Relaxed structures from a DFT study of SiMe3(NMe2) adsorbed on bare α-Al2O3(0001)

They can include metastable forms and reference structures, such as a clean host or a free molecule. Learned potentials proposed many of the starting structures, and made any amorphous part.

A slab (Al56C5H15NO84Si), relaxed in r2SCAN+rVV10 with the first 35 atoms held:
162
Lattice="12.5758 0 0 -6.2879 10.891 0 0 0 28" pbc="T T F"
Al 0.001 0 5
Al 8.085 1.556 5
Al 3.594 3.112 5
Al -0.897 4.668 5
Al 7.187 6.224 5
Al 2.696 7.78 5
Al -1.796 9.335 5
O 11.002 0.59 5.137
O 1.299 1.069 5.137
O 3.871 1.453 5.137
O 6.511 2.146 5.137
O 9.383 2.625 5.137
O -0.621 3.009 5.137
O 2.019 3.702 5.137
O 4.892 4.181 5.137
O 7.464 4.565 5.137
O -2.472 5.258 5.137
O 0.401 5.737 5.137
O 2.972 6.121 5.137
O 5.612 6.814 5.137
O -4.091 7.293 5.137
O -1.519 7.677 5.137
O 1.121 8.369 5.137
O 3.994 8.848 5.137
O 6.565 9.233 5.137
O -3.37 9.925 5.137
O -0.498 10.404 5.137
O 2.074 10.789 5.137
Al 5.391 1.038 6.002
Al 0.899 2.594 6.002
Al 8.984 4.149 6.002
Al 4.492 5.705 6.002
Al 0.001 7.261 6.002
Al -4.49 8.817 6.002
Al 3.594 10.373 6.002
Al 2.698 0.519 6.284
Al 10.779 2.075 6.284
Al 6.288 3.629 6.284
Al 1.798 5.186 6.283
Al -2.694 6.743 6.284
Al 5.391 8.298 6.284
Al 0.898 9.856 6.284
O 4.275 0.062 7.277
O 6.794 0.559 7.278
O 9.593 0.935 7.283
O -0.217 1.617 7.284
O 2.294 2.119 7.276
O 5.103 2.493 7.278
O 7.875 3.179 7.277
O 10.387 3.673 7.283
O 0.609 4.047 7.282
O 3.378 4.728 7.282
O 5.896 5.23 7.283
O 8.697 5.603 7.284
O -1.113 6.283 7.283
O 1.404 6.783 7.284
O 4.204 7.157 7.284
O 6.971 7.842 7.284
O -3.087 8.341 7.283
O -0.285 8.707 7.277
O 2.48 9.396 7.283
O 4.995 9.896 7.284
O -4.78 10.269 7.284
Al 0 0.001 8.18
Al 8.079 1.56 8.176
Al 3.593 3.104 8.174
Al -0.897 4.668 8.179
Al 7.189 6.224 8.18
Al 2.696 7.779 8.179
Al -1.789 9.34 8.173
Al 5.39 1.039 8.612
Al 0.901 2.592 8.577
Al 8.983 4.148 8.577
Al 4.493 5.7 8.577
Al 0.001 7.262 8.577
Al -4.486 8.82 8.58
Al 3.589 10.375 8.579
O 8.374 0.103 9.481
O 11.17 0.473 9.484
O 1.113 0.981 9.488
O 3.863 1.67 9.45
O 6.703 2.041 9.452
O 9.202 2.54 9.485
O -0.603 3.214 9.485
O 2.185 3.587 9.484
O 4.708 4.091 9.479
O 7.48 4.769 9.487
O -2.303 5.141 9.484
O 0.216 5.649 9.485
O 2.99 6.324 9.484
O 5.782 6.695 9.486
O 8.3 7.205 9.481
O -1.5 7.879 9.484
O 1.288 8.253 9.487
O 3.807 8.759 9.482
O 6.582 9.439 9.485
O -3.198 9.814 9.48
O -0.682 10.291 9.453
Al 2.725 0.525 10.484
Al 10.771 2.072 10.48
Al 6.28 3.601 10.478
Al 1.804 5.179 10.48
Al -2.692 6.751 10.476
Al 5.391 8.299 10.479
Al 0.88 9.878 10.477
Al 0.009 0.001 10.763
Al 8.054 1.549 10.761
Al 3.615 3.087 10.753
Al -0.897 4.669 10.763
Al 7.185 6.216 10.763
Al 2.692 7.785 10.759
Al -1.786 9.368 10.752
O 6.929 0.456 11.612
O 9.588 1.145 11.627
O -0.406 1.521 11.624
O 2.476 2.003 11.627
O 5.126 2.655 11.593
O 7.684 3.08 11.627
O -2.013 3.557 11.624
O 0.623 4.257 11.624
O 3.201 4.618 11.625
O 6.067 5.103 11.631
O 8.709 5.816 11.623
O -1.302 6.192 11.624
O 1.582 6.668 11.624
O 4.214 7.367 11.621
O 6.787 7.745 11.623
O -2.906 8.24 11.616
O -0.278 8.925 11.635
O 2.29 9.311 11.62
O 5.172 9.783 11.623
O -4.758 10.48 11.632
O -2.169 10.884 11.613
Al 0.896 2.594 11.684
Al 8.986 4.152 11.685
Al 4.491 5.704 11.699
Al 0.002 7.259 11.685
Al -4.489 8.817 11.72
Al 3.595 10.377 11.716
Al 5.391 1.035 12.138
H 1.136 9.774 13.61
H -2.042 9.112 13.664
H 6.244 3.118 13.811
H 3.908 2.742 13.865
H 3.235 1.13 14.102
N 5.356 1.22 14.115
H 7.389 1.832 14.191
C 4.021 1.812 14.424
C 6.406 2.236 14.431
C -2.025 9.395 14.717
C 1.017 9.925 14.684
H -3.007 9.792 14.985
H 1.818 10.58 15.038
Si -0.661 10.593 15.099
H 1.148 8.958 15.179
H -1.871 8.486 15.307
H 3.932 2.021 15.493
H 6.362 2.512 15.488
C 5.555 0.169 16.909
H 4.585 0.565 17.214
H 6.325 0.885 17.199
H -0.561 10.151 17.493

A slab (Al56C5H15NO84Si), relaxed in r2SCAN+rVV10 with the first 35 atoms held:
162
Lattice="12.5758 0 0 -6.2879 10.891 0 0 0 28" pbc="T T F"
Al 0.001 0 5
Al 8.085 1.556 5
Al 3.594 3.112 5
Al -0.897 4.668 5
Al 7.187 6.224 5
Al 2.696 7.78 5
Al -1.796 9.335 5
O 11.002 0.59 5.137
O 1.299 1.069 5.137
O 3.871 1.453 5.137
O 6.511 2.146 5.137
O 9.383 2.625 5.137
O -0.621 3.009 5.137
O 2.019 3.702 5.137
O 4.892 4.181 5.137
O 7.464 4.565 5.137
O -2.472 5.258 5.137
O 0.401 5.737 5.137
O 2.972 6.121 5.137
O 5.612 6.814 5.137
O -4.091 7.293 5.137
O -1.519 7.677 5.137
O 1.121 8.369 5.137
O 3.994 8.848 5.137
O 6.565 9.233 5.137
O -3.37 9.925 5.137
O -0.498 10.404 5.137
O 2.074 10.789 5.137
Al 5.391 1.038 6.002
Al 0.899 2.594 6.002
Al 8.984 4.149 6.002
Al 4.492 5.705 6.002
Al 0.001 7.261 6.002
Al -4.49 8.817 6.002
Al 3.594 10.373 6.002
Al 2.695 0.521 6.284
Al 10.782 2.075 6.284
Al 6.288 3.631 6.284
Al 1.796 5.185 6.284
Al -2.694 6.742 6.283
Al 5.391 8.299 6.284
Al 0.899 9.854 6.284
O 4.277 0.06 7.284
O 6.792 0.561 7.284
O 9.592 0.934 7.284
O -0.216 1.618 7.277
O 2.302 2.115 7.278
O 5.102 2.491 7.283
O 7.868 3.173 7.284
O 10.378 3.675 7.276
O 0.612 4.048 7.278
O 3.384 4.734 7.277
O 5.896 5.229 7.283
O 8.694 5.603 7.283
O -1.113 6.284 7.282
O 1.404 6.786 7.284
O 4.205 7.159 7.284
O 6.972 7.839 7.283
O -3.087 8.338 7.284
O -0.287 8.713 7.284
O 2.48 9.397 7.284
O 4.997 9.896 7.283
O -4.777 10.263 7.276
Al 0.008 0.004 8.172
Al 8.084 1.557 8.18
Al 3.587 3.116 8.176
Al -0.898 4.66 8.174
Al 7.187 6.223 8.179
Al 2.698 7.78 8.18
Al -1.795 9.335 8.179
Al 5.386 1.04 8.579
Al 0.899 2.595 8.612
Al 8.985 4.148 8.577
Al 4.491 5.703 8.577
Al 0.002 7.256 8.577
Al -4.491 8.818 8.576
Al 3.598 10.376 8.58
O 8.379 0.104 9.485
O 11.175 0.479 9.48
O 1.114 0.956 9.453
O 3.882 1.659 9.482
O 6.678 2.029 9.484
O 9.198 2.537 9.488
O -0.628 3.226 9.45
O 2.212 3.597 9.452
O 4.71 4.095 9.485
O 7.481 4.77 9.485
O -2.307 5.143 9.484
O 0.217 5.647 9.48
O 2.989 6.325 9.487
O 5.781 6.697 9.483
O 8.3 7.205 9.485
O -1.501 7.88 9.484
O 1.29 8.251 9.486
O 3.808 8.76 9.481
O 6.584 9.434 9.484
O -3.203 9.808 9.488
O -0.684 10.315 9.482
Al 2.676 0.543 10.477
Al 10.809 2.08 10.484
Al 6.279 3.628 10.48
Al 1.788 5.157 10.478
Al -2.687 6.735 10.48
Al 5.392 8.307 10.476
Al 0.899 9.854 10.479
Al 0.01 0.033 10.752
Al 8.093 1.557 10.763
Al 3.562 3.105 10.761
Al -0.876 4.643 10.754
Al 7.187 6.224 10.762
Al 2.693 7.772 10.763
Al -1.799 9.341 10.76
O 6.968 0.448 11.623
O 9.614 1.145 11.632
O -0.373 1.549 11.612
O 2.437 2.011 11.612
O 5.096 2.7 11.627
O 7.678 3.077 11.624
O -2.016 3.559 11.627
O 0.634 4.21 11.594
O 3.193 4.636 11.627
O 6.072 5.113 11.624
O 8.708 5.813 11.624
O -1.29 6.173 11.626
O 1.576 6.659 11.631
O 4.217 7.372 11.623
O 6.783 7.748 11.623
O -2.909 8.224 11.624
O -0.278 8.923 11.622
O 2.295 9.3 11.623
O 5.178 9.796 11.615
O -4.77 10.48 11.634
O -2.203 10.867 11.621
Al 5.391 1.042 11.715
Al 8.98 4.15 11.684
Al 4.495 5.708 11.685
Al -0.001 7.259 11.7
Al -4.489 8.815 11.684
Al 3.595 10.372 11.721
Al 0.898 2.59 12.137
H 2.907 0.428 13.612
H 6.023 10.644 13.662
H 1.789 4.651 13.817
H -0.553 4.321 13.867
H -1.257 2.723 14.105
N 0.865 2.77 14.115
H 2.91 3.341 14.187
C -0.458 3.389 14.426
C 1.936 3.763 14.433
C 12.301 0.067 14.706
C 2.775 0.551 14.689
H 11.32 0.494 14.929
Si 1.105 1.244 15.096
H 3.584 1.177 15.074
H -3.411 10.458 15.157
H 6.127 10.065 15.328
H -0.541 3.599 15.496
H 1.901 4.036 15.491
C 1.029 1.707 16.907
H 0.056 2.097 17.212
H 1.796 2.426 17.201
H 1.204 0.797 17.489

A slab (Al56C5H15NO84Si), relaxed in r2SCAN+rVV10 with the first 35 atoms held:
162
Lattice="12.5758 0 0 -6.2879 10.891 0 0 0 28" pbc="T T F"
Al 0.001 0 5
Al 8.085 1.556 5
Al 3.594 3.112 5
Al -0.897 4.668 5
Al 7.187 6.224 5
Al 2.696 7.78 5
Al -1.796 9.335 5
O 11.002 0.59 5.137
O 1.299 1.069 5.137
O 3.871 1.453 5.137
O 6.511 2.146 5.137
O 9.383 2.625 5.137
O -0.621 3.009 5.137
O 2.019 3.702 5.137
O 4.892 4.181 5.137
O 7.464 4.565 5.137
O -2.472 5.258 5.137
O 0.401 5.737 5.137
O 2.972 6.121 5.137
O 5.612 6.814 5.137
O -4.091 7.293 5.137
O -1.519 7.677 5.137
O 1.121 8.369 5.137
O 3.994 8.848 5.137
O 6.565 9.233 5.137
O -3.37 9.925 5.137
O -0.498 10.404 5.137
O 2.074 10.789 5.137
Al 5.391 1.038 6.002
Al 0.899 2.594 6.002
Al 8.984 4.149 6.002
Al 4.492 5.705 6.002
Al 0.001 7.261 6.002
Al -4.49 8.817 6.002
Al 3.594 10.373 6.002
Al 2.694 0.521 6.284
Al 10.783 2.075 6.284
Al 6.288 3.631 6.284
Al 1.797 5.185 6.284
Al -2.694 6.742 6.284
Al 5.391 8.299 6.284
Al 0.899 9.854 6.284
O 4.278 0.061 7.284
O 6.792 0.561 7.284
O 9.592 0.935 7.284
O -0.216 1.617 7.277
O 2.304 2.115 7.277
O 5.102 2.49 7.284
O 7.867 3.173 7.285
O 10.378 3.675 7.276
O 0.612 4.048 7.277
O 3.384 4.735 7.276
O 5.896 5.229 7.283
O 8.694 5.602 7.283
O -1.115 6.285 7.283
O 1.403 6.786 7.283
O 4.205 7.16 7.284
O 6.972 7.839 7.282
O -3.087 8.338 7.284
O -0.288 8.714 7.285
O 2.48 9.397 7.284
O 4.997 9.896 7.282
O -4.776 10.262 7.276
Al 0.009 0.003 8.172
Al 8.085 1.556 8.181
Al 3.588 3.118 8.174
Al -0.898 4.66 8.173
Al 7.187 6.224 8.179
Al 2.697 7.779 8.18
Al -1.797 9.335 8.18
Al 5.385 1.04 8.578
Al 0.899 2.593 8.613
Al 8.984 4.149 8.577
Al 4.492 5.704 8.58
Al 0.001 7.257 8.577
Al -4.49 8.817 8.58
Al 3.599 10.374 8.577
O 1.119 0.953 9.448
O -0.631 3.228 9.445
O 8.382 0.104 9.486
O 11.173 0.474 9.477
O 3.883 1.657 9.486
O 6.678 2.028 9.486
O 9.2 2.539 9.491
O 2.213 3.596 9.451
O 4.709 4.094 9.483
O 7.479 4.769 9.485
O -2.309 5.14 9.489
O 0.216 5.648 9.477
O 2.988 6.326 9.486
O 5.783 6.698 9.484
O 8.3 7.203 9.484
O -1.502 7.88 9.486
O 1.29 8.252 9.485
O 3.809 8.761 9.485
O 6.582 9.433 9.483
O -3.2 9.809 9.486
O -0.684 10.318 9.486
Al 2.674 0.542 10.48
Al 10.814 2.08 10.476
Al 6.279 3.631 10.479
Al 1.789 5.159 10.477
Al -2.689 6.735 10.482
Al 5.395 8.306 10.479
Al 0.9 9.854 10.481
Al 0.012 0.028 10.752
Al 8.096 1.558 10.765
Al 3.559 3.106 10.757
Al -0.874 4.644 10.752
Al 7.187 6.223 10.763
Al 2.694 7.771 10.764
Al -1.802 9.341 10.762
O 6.972 0.448 11.624
O 9.62 1.146 11.63
O -0.362 1.555 11.579
O 2.438 2.014 11.623
O 5.096 2.7 11.623
O 7.681 3.079 11.624
O -2.005 3.558 11.644
O 0.639 4.209 11.579
O 3.191 4.635 11.632
O 6.069 5.113 11.626
O 8.707 5.811 11.625
O -1.291 6.174 11.625
O 1.575 6.66 11.63
O 4.217 7.37 11.626
O 6.784 7.745 11.627
O -2.911 8.224 11.627
O -0.279 8.923 11.622
O 2.296 9.3 11.622
O 5.183 9.796 11.624
O -4.768 10.478 11.629
O -2.204 10.866 11.626
Al 5.393 1.04 11.691
Al 8.987 4.148 11.686
Al 4.493 5.707 11.711
Al -0.001 7.26 11.7
Al -4.491 8.814 11.709
Al 3.599 10.371 11.699
Al 0.894 2.597 12.138
H 2.741 0.283 13.623
H 3.842 3.273 13.69
H 11.221 2.102 13.851
H -0.6 4.359 13.895
N 0.669 2.678 14.126
H -0.267 0.768 14.226
H 1.094 4.763 14.156
C -0.5 1.806 14.461
C 0.294 4.088 14.456
C 2.544 0.408 14.69
C 3.533 3.324 14.734
H 3.292 4.362 14.975
H -4.534 10.605 14.987
Si 2.131 2.167 15.106
H 3.447 0.125 15.239
H 4.389 3.038 15.353
H -0.749 1.903 15.521
H 0.093 4.184 15.526
C 1.683 2.297 16.918
H 0.865 1.635 17.206
H 1.43 3.311 17.23
H 2.558 1.993 17.498

The free adsorbate (C5H15NSi), relaxed in r2SCAN+rVV10:
22
C5H15NSi
Si 0.107 -0.613 0.166
C -1.241 -1.807 -0.335
H -1.325 -1.879 -1.422
H -1.012 -2.804 0.049
H -2.218 -1.527 0.062
C 1.777 -1.281 -0.341
H 1.9 -2.297 0.043
H 2.604 -0.688 0.054
H 1.878 -1.32 -1.427
C 0.076 -0.418 2.032
H 0.852 0.274 2.371
H 0.243 -1.372 2.539
H -0.885 -0.027 2.374
C -1.477 1.487 -0.675
N -0.156 0.89 -0.661
C 0.885 1.898 -0.679
H -2.248 0.717 -0.704
H -1.601 2.114 -1.566
H -1.666 2.127 0.202
H 1.871 1.433 -0.712
H 0.851 2.565 0.198
H 0.787 2.529 -1.57
